Relaxed crystal structures

LiCuIrO4 (Imma), relaxed in r2SCAN:
{"group": "Imma", "cell": {"a": 5.611, "b": 6.079, "c": 9.034}, "sites": [["Li", "4e", 0, 0.25, 0.6533], ["Cu", "4c", 0.25, 0.25, 0.25], ["Ir", "4a", 0, 0, 0], ["O", "8h", 0, 0.0409, 0.2155], ["O", "8i", 0.2244, 0.25, 0.9762]]}

GdIrCu (Imma), relaxed in r2SCAN:
{"group": "Imma", "cell": {"a": 4.963, "b": 5.546, "c": 7.491}, "sites": [["Gd", "4e", 0, 0.25, 0.6243], ["Ir", "4a", 0, 0, 0], ["Cu", "4c", 0.25, 0.25, 0.25]]}

GdIrCu (Pnma), relaxed in r2SCAN:
{"group": "Pnma", "cell": {"a": 6.968, "b": 4.107, "c": 7.687}, "sites": [["Gd", "4c", 0.0213, 0.25, 0.6918], ["Cu", "4c", 0.1516, 0.25, 0.0725], ["Ir", "4c", 0.7696, 0.25, 0.1089]]}
